Relaxed point defects in CaZrS3O12 (R3c)

Each is one defect in a periodic cell, named by the atoms that it adds and removes. Nearby atoms may have rearranged, and its site needn't be the most stable one. Unless it was free, the lattice is the bulk crystal's, which may come from another functional.

O in place of one Ca atom (Ca5O73S18Zr6, charge -4), loosely relaxed in r2SCAN:
102
Lattice="0 5.1921 -7.8726 0 10.3842 7.8726 13.4895 7.7882 0" pbc="T T T"
Zr 4.446 7.782 -6.864
O 11.668 12.559 -6.487
O 0.438 7.093 -6.319
O 2.806 7.163 -5.761
O 4.694 9.483 -5.589
S 10.934 13.073 -5.395
S 1.376 7.374 -5.297
S 5.516 10.692 -5.285
O 6.847 10.292 -4.894
O 9.894 12.205 -4.871
O 1.322 8.723 -4.752
O 11.842 13.46 -4.236
O 0.411 3.566 -4.139
O 1.227 6.402 -4.136
O 4.838 11.363 -4.122
Ca 8.995 10.258 -3.986
Zr 13.433 13.011 -2.984
Zr 4.491 13.075 -2.904
O 12.476 16.739 -2.652
O 8.118 8.669 -2.591
O 10.786 10.162 -2.578
O 3.701 4.229 -2.484
O 8.237 11.833 -2.5
O 1.608 10.453 -2.409
O 12.141 11.953 -1.766
O 4.165 14.708 -1.771
O 1.502 4.717 -1.678
O 6.109 12.558 -1.7
O 13.129 14.654 -1.701
O 3.355 11.889 -1.648
O 0.269 13.507 -1.594
S 12.555 20.539 -1.584
O 10.05 18.882 -1.496
O 8.772 6.664 -1.412
S 7.994 7.894 -1.377
S 2.583 10.629 -1.367
S 11.554 10.594 -1.431
S 7.584 12.487 -1.398
S 12.428 15.956 -1.445
S 2.958 4.702 -1.346
O 3.522 9.528 -1.277
O 8.067 13.827 -1.176
O 6.595 7.644 -1.066
O 3.359 6.037 -0.957
O 12.549 9.703 -0.977
O 11.083 15.681 -1.011
O 2.114 15.641 -0.871
O 7.761 17.525 -0.803
O 4.257 16.631 -0.366
O 12.671 19.485 -0.444
O 10.555 10.917 -0.313
O 13.205 16.619 -0.347
O 3.096 3.775 -0.187
O 8.549 8.754 -0.236
O 7.708 11.652 -0.164
Ca 4.545 7.789 -0.11
O 1.916 10.834 -0.056
Ca 8.96 15.714 -0.087
Zr 0.01 10.531 0.939
Zr 9.055 10.361 0.96
O 9.978 14.049 1.173
O 5.262 9.442 1.324
O 7.182 15.34 1.318
O 2.799 7.769 1.378
O 1.016 14.344 1.422
O 5.519 6.393 1.456
O 9.708 17.01 1.567
O 10.264 9.201 2.124
O 5.728 17.079 2.097
O 11.93 17.717 2.055
O 9.411 11.977 2.213
O 0.366 12.13 2.184
O 1.253 9.36 2.275
O 7.422 9.906 2.25
S 10.15 13.291 2.387
S 1.985 8.096 2.522
S 5.954 9.917 2.499
S 1.109 13.42 2.485
S 6.517 15.809 2.524
O 11.547 12.973 2.618
S 10.504 17.595 2.616
O 1.061 7.036 2.849
O 5.528 11.24 2.883
O 2.458 13.038 2.862
O 5.491 14.85 2.923
O 10.085 18.959 2.881
O 9.54 13.964 3.543
O 5.737 8.962 3.641
O 7.401 16.192 3.589
O 2.879 8.348 3.712
Ca 13.468 13.049 3.827
O 10.566 16.77 3.808
Ca 4.482 13.067 3.88
O 12.318 14.588 5.046
O 3.368 11.604 5.272
O 6.106 12.783 5.426
Zr 9.619 15.115 5.441
O 7.548 14.573 6.083
S 3.371 10.785 6.462
S 6.88 13.336 6.52
O 11.309 16.096 6.538
O 5.931 13.763 7.629

O in place of one Ca atom (Ca5O73S18Zr6, charge -3, atomic moments summing to 0.8 μB), loosely relaxed in r2SCAN:
102
Lattice="0 5.1921 -7.8726 0 10.3842 7.8726 13.4895 7.7882 0" pbc="T T T"
Zr 4.517 7.745 -6.798
O 11.777 12.562 -6.466
O 0.557 7.088 -6.313
O 2.892 7.232 -5.656
O 4.801 9.47 -5.609
S 11.022 13.092 -5.396
S 5.549 10.732 -5.322
S 1.43 7.413 -5.25
O 6.907 10.417 -4.951
O 9.988 12.221 -4.867
O 1.313 8.768 -4.733
O 0.449 3.605 -4.151
O 4.835 11.361 -4.158
O 11.908 13.522 -4.235
O 1.272 6.451 -4.081
Ca 9.025 10.323 -4.005
Zr 13.481 13.021 -2.956
Zr 4.506 13.06 -2.926
O 7.976 8.802 -2.639
O 10.807 10.119 -2.59
O 12.514 16.725 -2.624
O 3.762 4.218 -2.462
O 8.298 11.892 -2.513
O 1.513 10.538 -2.409
O 9.896 18.805 -1.871
O 12.156 11.935 -1.805
O 4.27 14.692 -1.751
O 3.318 11.912 -1.672
O 6.1 12.443 -1.749
O 1.551 4.657 -1.65
O 8.666 6.719 -1.646
O 13.173 14.656 -1.632
S 12.248 20.45 -1.551
S 7.915 7.968 -1.462
S 11.568 10.58 -1.448
S 2.494 10.696 -1.372
S 7.568 12.459 -1.412
S 12.46 15.954 -1.409
S 3.01 4.657 -1.315
O 3.373 9.554 -1.234
O 6.544 7.698 -1.072
O 7.947 13.824 -1.139
O 12.56 9.7 -0.964
O 11.11 15.692 -0.984
O 3.388 5.992 -0.904
O 2.182 15.561 -0.884
O 7.892 17.523 -0.787
O 12.432 19.461 -0.402
O 8.58 8.719 -0.316
O 10.555 10.92 -0.345
O 13.211 16.659 -0.31
O 3.185 3.707 -0.173
O 7.713 11.599 -0.199
O 4.3 16.555 -0.246
Ca 4.468 7.825 -0.099
O 1.813 10.973 -0.073
Ca 8.978 15.623 -0.107
Zr 9.069 10.324 0.923
Zr 0.004 10.564 0.979
O 10.023 13.909 1.009
O 5.18 9.484 1.342
O 5.482 6.422 1.413
O 2.714 7.701 1.413
O 1.137 14.344 1.421
O 7.293 15.346 1.425
O 9.779 16.929 1.544
O 10.321 9.195 2.07
O 7.411 9.82 2.161
O 9.353 11.956 2.21
O 0.364 12.173 2.171
O 5.877 17.097 2.24
O 11.934 17.742 2.15
O 1.264 9.41 2.259
S 10.109 13.262 2.294
S 5.958 9.905 2.484
S 1.164 13.434 2.498
S 1.941 8.116 2.556
O 11.482 12.96 2.647
S 6.637 15.816 2.628
S 10.494 17.584 2.605
O 0.954 7.134 2.943
O 5.622 11.24 2.914
O 2.481 12.99 2.915
O 9.987 18.91 2.868
O 5.631 14.866 3.072
O 9.448 14.078 3.336
O 5.747 8.941 3.622
O 2.864 8.376 3.718
O 7.577 16.161 3.699
Ca 13.395 13.074 3.84
O 10.531 16.755 3.825
Ca 4.537 13.05 3.915
O 11.863 14.462 5.102
Zr 9.441 15.323 5.137
O 3.489 11.625 5.374
O 6.226 12.798 5.437
O 13.432 15.987 6.12
O 7.66 14.574 6.169
S 3.455 10.742 6.516
S 6.971 13.313 6.561
O 11.013 16.033 6.577
O 6.026 13.705 7.669
